Relaxed surfaces of Pd2SnAg4 (Cmmm)

Miller indices refer to the conventional cell with roughly a = 4.0 Å, b = 28.3 Å, c = 4.0 Å. A slab's termination, or an adsorbate's site, needn't be the most stable one. Unless it was free, the lattice is the bulk crystal's, which may come from another functional.

A (010) slab (8 Ag, 4 Pd and 2 Sn atoms), relaxed in r2SCAN+rVV10 with the first 6 atoms held:
14
Lattice="4.0069 0 0 0 4.0079 0 0 0 26.8872" pbc="T T F"
Ag 0 0 11.364
Ag 2.003 2.004 11.405
Ag 2.003 0 13.482
Ag 0 2.004 13.466
Pd 2.003 2.004 15.587
Sn 0 0 15.708
Ag 0 0 7.221
Ag 2.003 2.004 7.234
Ag 2.003 0 9.288
Ag 0 2.004 9.289
Pd 2.003 0 17.649
Pd 0 2.004 17.649
Sn 0 0 19.606
Pd 2.003 2.004 19.619

A (010) slab (8 Ag, 4 Pd and 2 Sn atoms), relaxed in r2SCAN+rVV10:
14
Lattice="4.0069 0 0 0 4.0079 0 0 0 26.9459" pbc="T T F"
Ag 0 0 7.191
Ag 2.003 2.004 7.258
Ag 2.003 0 9.295
Ag 0 2.004 9.295
Pd 2.003 2.004 11.402
Sn 0 0 11.553
Pd 2.003 0 13.473
Pd 0 2.004 13.473
Sn 0 0 15.393
Pd 2.003 2.004 15.544
Ag 2.003 0 17.651
Ag 0 2.004 17.651
Ag 2.003 2.004 19.688
Ag 0 0 19.755

A (171) slab (40 Ag, 20 Pd and 10 Sn atoms), relaxed in r2SCAN+rVV10:
70
Lattice="5.6674 0 0 -1.4194 17.6443 0 0 0 23.9489" pbc="T T F"
Ag 1.413 0.244 7.234
Ag 4.248 0.241 7.235
Ag -0.006 2.801 7.237
Ag 2.827 2.809 7.182
Ag 1.411 5.354 7.231
Ag 4.246 5.355 7.227
Sn 2.833 12.674 7.195
Sn 0.001 8.004 7.323
Ag 1.408 15.335 7.286
Ag 4.253 15.332 7.28
Pd 1.429 10.345 7.402
Pd 4.244 10.344 7.4
Pd -0.001 12.817 7.436
Pd 2.83 7.846 7.472
Ag 4.24 3.731 9.546
Ag 0 1.167 9.561
Ag 2.824 1.215 9.558
Ag 1.407 3.743 9.552
Pd -0.014 6.285 9.631
Sn 0.001 11.15 9.58
Ag -0.002 16.279 9.601
Ag 2.825 16.316 9.61
Sn 2.827 6.384 9.731
Pd 1.402 8.779 9.694
Pd 4.256 8.779 9.694
Pd 2.839 11.27 9.715
Ag 1.429 13.786 9.705
Ag 4.238 13.797 9.705
Ag 1.411 2.122 11.887
Ag 4.24 2.128 11.886
Pd 2.825 4.65 11.926
Sn 2.834 9.56 11.949
Ag 1.411 17.23 11.918
Ag 4.241 17.253 11.935
Sn -0.006 4.775 12
Pd 1.414 7.168 11.974
Pd 4.247 7.168 11.974
Pd 0.002 9.685 12.023
Ag -0.004 14.75 12.03
Ag 2.834 14.726 12.014
Ag 1.416 12.214 12.062
Ag 4.254 12.207 12.063
Ag 1.399 0.549 14.244
Ag 4.256 0.538 14.244
Pd -0.012 3.066 14.234
Sn 0 7.951 14.218
Pd 1.425 5.557 14.254
Pd 4.239 5.556 14.255
Pd 2.841 8.05 14.317
Ag 1.409 15.701 14.348
Ag 4.25 15.664 14.339
Sn 2.826 3.185 14.369
Ag 1.42 10.592 14.397
Ag 4.254 10.604 14.402
Ag 0.004 13.12 14.391
Ag 2.827 13.168 14.387
Pd 2.828 1.518 16.512
Pd 1.399 3.99 16.547
Pd 4.251 3.992 16.549
Pd -0.003 6.489 16.477
Sn 2.826 6.331 16.626
Ag 1.416 8.981 16.718
Ag 4.249 8.98 16.722
Ag 2.833 11.534 16.712
Ag 1.415 14.091 16.715
Ag 4.246 14.095 16.714
Ag 0 16.645 16.663
Ag 2.822 16.647 16.669
Sn -0.006 1.662 16.754
Ag 0 11.526 16.767

A (151) slab (40 Ag, 20 Pd and 10 Sn atoms), relaxed in r2SCAN+rVV10:
70
Lattice="5.6674 0 0 1.415 16.2217 0 0 0 26.801" pbc="T T F"
Ag 2.829 9.166 7.232
Ag 5.658 9.158 7.237
Ag 1.417 6.704 7.587
Ag 4.239 6.702 7.595
Sn 5.666 4.105 7.866
Pd 2.828 4.278 8.097
Pd 1.401 1.85 8.423
Pd 4.255 1.856 8.424
Sn 4.241 15.761 8.678
Ag 5.654 13.149 8.916
Ag 2.824 13.161 8.918
Pd 1.402 15.634 8.852
Ag 1.41 10.665 9.188
Ag 4.24 10.66 9.23
Ag 2.824 8.067 9.754
Ag 5.666 8.109 9.767
Ag 1.4 5.601 10.195
Ag 4.26 5.594 10.192
Sn 2.829 2.974 10.471
Pd 5.666 3.111 10.579
Pd 1.425 0.652 10.926
Pd 4.238 0.651 10.924
Pd 4.241 14.389 11.198
Sn 1.41 14.503 11.285
Ag 5.656 11.853 11.448
Ag 2.823 11.85 11.451
Ag 4.243 9.35 11.871
Ag 1.411 9.389 11.872
Ag 2.831 6.882 12.335
Ag 5.667 6.855 12.326
Ag 1.424 4.368 12.764
Ag 4.252 4.382 12.764
Sn 5.669 1.748 13.048
Pd 2.847 1.881 13.113
Pd 2.832 15.603 13.4
Pd 5.666 15.603 13.4
Pd 1.403 13.103 13.688
Sn 4.247 13.237 13.753
Ag 2.825 10.616 14.037
Ag 5.665 10.602 14.037
Ag 1.419 8.102 14.466
Ag 4.25 8.129 14.475
Ag 2.839 5.595 14.928
Ag 5.674 5.634 14.93
Ag 1.426 3.135 15.35
Ag 4.261 3.131 15.353
Sn 2.839 0.481 15.516
Pd 5.676 0.595 15.603
Pd 2.824 14.332 15.875
Pd 5.679 14.333 15.877
Pd 4.251 11.873 16.222
Sn 1.42 12.01 16.33
Ag 2.849 9.383 16.606
Ag 5.657 9.39 16.609
Ag 1.425 6.917 17.047
Ag 4.251 6.875 17.034
Ag 2.839 4.319 17.613
Ag 5.677 4.324 17.571
Ag 1.426 1.823 17.883
Ag 4.263 1.835 17.885
Pd 4.262 15.572 17.949
Sn 1.423 15.444 18.123
Pd 2.848 13.135 18.378
Pd 5.662 13.129 18.377
Pd 1.422 10.706 18.704
Sn 4.251 10.879 18.935
Ag 2.833 8.28 19.214
Ag 5.678 8.283 19.206
Ag 1.42 5.818 19.569
Ag 4.259 5.827 19.564

A (131) slab (32 Ag, 16 Pd and 8 Sn atoms), relaxed in r2SCAN+rVV10:
56
Lattice="5.6674 0 0 -1.4179 15.1995 0 0 0 24.8949" pbc="T T F"
Ag 0.002 11.625 7.317
Ag 2.818 11.624 7.332
Sn 2.836 2.607 7.69
Pd -0.01 2.723 7.823
Ag 4.247 9.226 7.92
Ag 1.408 9.237 7.965
Pd 1.429 0.431 8.459
Pd 4.221 0.417 8.458
Ag -0.003 6.851 8.697
Ag 2.827 6.883 8.7
Sn 4.246 13.425 9.1
Pd 1.398 13.267 9.179
Ag 1.426 4.502 9.442
Ag 4.231 4.514 9.445
Ag -0.011 10.784 9.953
Ag 2.829 10.805 9.966
Sn -0.004 1.878 10.315
Pd 2.842 2.016 10.417
Ag 1.417 8.38 10.689
Ag 4.241 8.41 10.683
Pd -0.011 14.844 11.123
Pd 2.835 14.826 11.116
Ag -0.004 6.031 11.462
Ag 2.832 5.999 11.465
Pd 4.255 12.434 11.804
Sn 1.407 12.584 11.852
Ag 1.411 3.646 12.235
Ag 4.259 3.646 12.245
Ag -0.008 9.969 12.65
Ag 2.84 9.969 12.66
Sn 2.844 1.031 13.043
Pd -0.004 1.18 13.091
Ag 1.418 7.616 13.43
Ag 4.255 7.583 13.433
Pd -0.002 13.988 13.779
Pd 2.844 13.97 13.772
Ag 0.01 5.205 14.212
Ag 2.834 5.234 14.206
Pd 1.409 11.599 14.478
Sn 4.254 11.736 14.58
Ag 1.422 2.81 14.929
Ag 4.262 2.831 14.942
Ag 0.02 9.1 15.45
Ag 2.825 9.112 15.452
Pd 2.853 0.347 15.716
Sn 0.005 0.189 15.795
Ag 1.424 6.732 16.195
Ag 4.254 6.764 16.197
Pd 0.03 13.198 16.437
Pd 2.822 13.184 16.436
Ag 2.842 4.378 16.93
Ag 0.004 4.388 16.975
Pd 4.261 10.892 17.072
Sn 1.415 11.007 17.205
Ag 1.433 1.991 17.563
Ag 4.249 1.99 17.578
